Relaxed structures from a DFT study of these cases:
- the reaction O-H* + HfI4 → O-HfI3* + HI on amorphous HfO2 with 6.7 OH per nm²
- the reaction HfI4 → HfI3* + I* on amorphous HfO2 with 6.7 OH per nm²
- HfI4 adsorbed on amorphous HfO2 with 6.7 OH per nm²

They can include metastable forms and reference structures, such as a clean host or a free molecule. Learned potentials proposed many of the starting structures, and made any amorphous part.

A slab (H14Hf28O63), relaxed in r2SCAN+rVV10 with the first 49 atoms held:
105
Lattice="11.0452 0 0 -0.3012 10.8186 0 0 0 32.5" pbc="T T F"
H 3.936 6.808 6
O 4.146 7.474 6.655
H 0.503 1.544 7.021
H 2.618 3.776 7.006
O 1.034 0.885 7.479
O 1.971 3.436 7.627
H 6.892 8.544 7.691
O 1.544 9.102 7.87
O 9.528 8.735 8.066
Hf 3.057 7.979 8.209
H 4.377 10.627 8.22
O 2.018 6.307 8.3
O 4.565 9.685 8.312
O 6.901 8.256 8.61
Hf -0.088 9.996 8.558
O 10.165 4.413 8.75
Hf 2.333 1.742 8.914
O 4.261 1.958 8.916
Hf 1.026 4.792 8.981
H 6.879 6.044 8.958
O 9.872 0.572 9.287
O 6.962 5.309 9.578
O 7.57 2.533 9.751
Hf 8.725 8.243 9.782
O 1.72 0.124 9.932
Hf 5.617 9.168 10.042
O 1.548 3.061 10.13
Hf 8.717 4.309 10.109
O 3.958 7.954 10.117
Hf 5.618 2.347 10.356
O 9.403 6.454 10.39
O 10.53 9.066 10.431
O 5.564 0.263 10.567
Hf 8.797 1.012 10.78
O 7.66 9.826 10.836
O 0.983 5.385 10.872
O 5.046 4.194 10.951
O 6.887 7.56 10.973
O 9.74 2.813 11.216
Hf 6.206 5.764 11.69
O 1.466 8.172 11.661
Hf 0.732 10.249 11.7
Hf -0.152 6.857 11.828
Hf 0.517 3.438 11.92
O 7.726 4.499 11.956
O 4.279 2.08 12.061
O 6.846 1.814 12.203
Hf 3.387 7.977 12.179
O 5.192 9.052 12.168
O 9.967 0.173 12.258
O 0.993 1.487 12.346
O 4.176 6.12 12.338
Hf 5.157 0.298 12.632
O 10.288 5.041 12.592
O 2.791 10.188 12.552
Hf 4.034 3.978 12.8
O 9.408 8.103 12.805
Hf 7.383 8.685 12.75
O 2.076 3.955 13.15
O 6.758 6.88 13.464
O 6.707 10.46 13.48
Hf 7.484 3.144 13.591
O 5.799 4.293 13.593
O 0.448 9.913 13.729
O 0.399 6.869 13.913
Hf 10.789 1.068 13.989
O -0.064 3.158 14.21
O 3.01 8.12 14.247
O 8.86 1.739 14.268
O 4.469 0.082 14.536
Hf 10.245 5.151 14.577
O 8.295 4.712 14.823
Hf 10.161 8.61 14.753
Hf 2.252 10.088 14.76
H 5.725 4.992 14.873
O 7.914 8.749 14.876
O 6.55 1.885 15.042
O 3.884 2.831 15.016
Hf 7.896 0.152 15.134
O 1.557 1.233 15.08
Hf 1.875 3.336 15.128
O 3.214 5.248 15.056
Hf 7.474 6.66 15.383
Hf 1.919 6.808 15.372
O 9.609 10.524 15.388
O 9.504 6.842 15.619
O 0.755 5.034 15.822
O 5.827 5.433 15.79
O 0.986 8.641 15.857
Hf 4.881 1.412 16
O 3.104 10.761 16.702
O 6.221 10.816 16.723
Hf 4.201 4.812 16.865
H 6.012 9.945 17.084
O 2.44 3.561 17.198
O 2.868 6.505 17.223
O 6.968 7.351 17.222
H 2.776 0.085 17.415
O 5.051 2.902 17.49
H 1.732 4.074 17.608
H 7.619 7.871 17.7
H 3.035 7.029 18.01
H 5.664 3.031 18.218
H 5.754 6.255 18.312
O 5.083 5.564 18.445

A slab (H13Hf29I3O63), relaxed in r2SCAN+rVV10 with the first 49 atoms held:
108
Lattice="11.0452 0 0 -0.3012 10.8186 0 0 0 32.5" pbc="T T F"
H 3.936 6.808 6
O 4.146 7.474 6.655
H 0.503 1.544 7.021
H 2.618 3.776 7.006
O 1.034 0.885 7.479
O 1.971 3.436 7.627
H 6.892 8.544 7.691
O 1.544 9.102 7.87
O 9.528 8.735 8.066
Hf 3.057 7.979 8.209
H 4.377 10.627 8.22
O 2.018 6.307 8.3
O 4.565 9.685 8.312
O 6.901 8.256 8.61
Hf -0.088 9.996 8.558
O 10.165 4.413 8.75
Hf 2.333 1.742 8.914
O 4.261 1.958 8.916
Hf 1.026 4.792 8.981
H 6.879 6.044 8.958
O 9.872 0.572 9.287
O 6.962 5.309 9.578
O 7.57 2.533 9.751
Hf 8.725 8.243 9.782
O 1.72 0.124 9.932
Hf 5.617 9.168 10.042
O 1.548 3.061 10.13
Hf 8.717 4.309 10.109
O 3.958 7.954 10.117
Hf 5.618 2.347 10.356
O 9.403 6.454 10.39
O 10.53 9.066 10.431
O 5.564 0.263 10.567
Hf 8.797 1.012 10.78
O 7.66 9.826 10.836
O 0.983 5.385 10.872
O 5.046 4.194 10.951
O 6.887 7.56 10.973
O 9.74 2.813 11.216
Hf 6.206 5.764 11.69
O 1.466 8.172 11.661
Hf 0.732 10.249 11.7
Hf -0.152 6.857 11.828
Hf 0.517 3.438 11.92
O 7.726 4.499 11.956
O 4.279 2.08 12.061
O 6.846 1.814 12.203
Hf 3.387 7.977 12.179
O 5.192 9.052 12.168
O 9.948 0.161 12.266
O 0.972 1.472 12.336
O 4.173 6.113 12.328
O 2.798 10.174 12.548
Hf 5.155 0.302 12.638
O 10.303 5.037 12.595
Hf 4.02 4.006 12.765
O 9.411 8.095 12.798
Hf 7.384 8.695 12.752
O 2.086 3.845 13.162
O 6.754 6.876 13.466
O 6.681 10.45 13.514
Hf 7.473 3.12 13.613
O 5.767 4.253 13.616
O 0.453 9.905 13.73
O 0.412 6.862 13.907
Hf 10.777 1.056 13.988
O -0.084 3.147 14.225
O 3.033 8.116 14.245
O 8.848 1.718 14.274
O 4.406 0.217 14.519
Hf 10.245 5.146 14.581
O 8.283 4.721 14.761
Hf 10.168 8.6 14.755
Hf 2.255 10.096 14.761
H 5.763 4.947 14.868
O 7.933 8.743 14.852
O 3.207 5.197 14.966
O 1.562 1.224 15.065
O 6.545 1.863 15.077
Hf 7.906 0.128 15.166
Hf 1.842 3.308 15.16
O 3.887 2.885 15.307
Hf 7.482 6.657 15.366
Hf 1.937 6.813 15.373
O 9.62 10.513 15.386
O 9.503 6.832 15.598
O 0.774 5.043 15.81
O 5.839 5.399 15.798
O 1.005 8.615 15.855
Hf 4.928 1.343 16.114
Hf 4.171 4.657 16.702
O 3.143 10.679 16.688
O 6.25 10.799 16.761
O 3.046 6.447 17.135
O 6.906 7.502 17.119
O 2.391 3.576 17.242
H 6.103 10.001 17.292
O 5.186 2.899 17.544
H 2.741 10.463 17.535
H 1.719 4.083 17.713
H 6.088 3.074 17.874
H 3.209 6.999 17.918
I 8.226 4.482 18.513
O 5.027 5.39 18.603
Hf 6.547 6.83 18.81
H 5.182 4.599 19.136
I 4.471 8.665 19.466
I 8.305 7.928 20.597
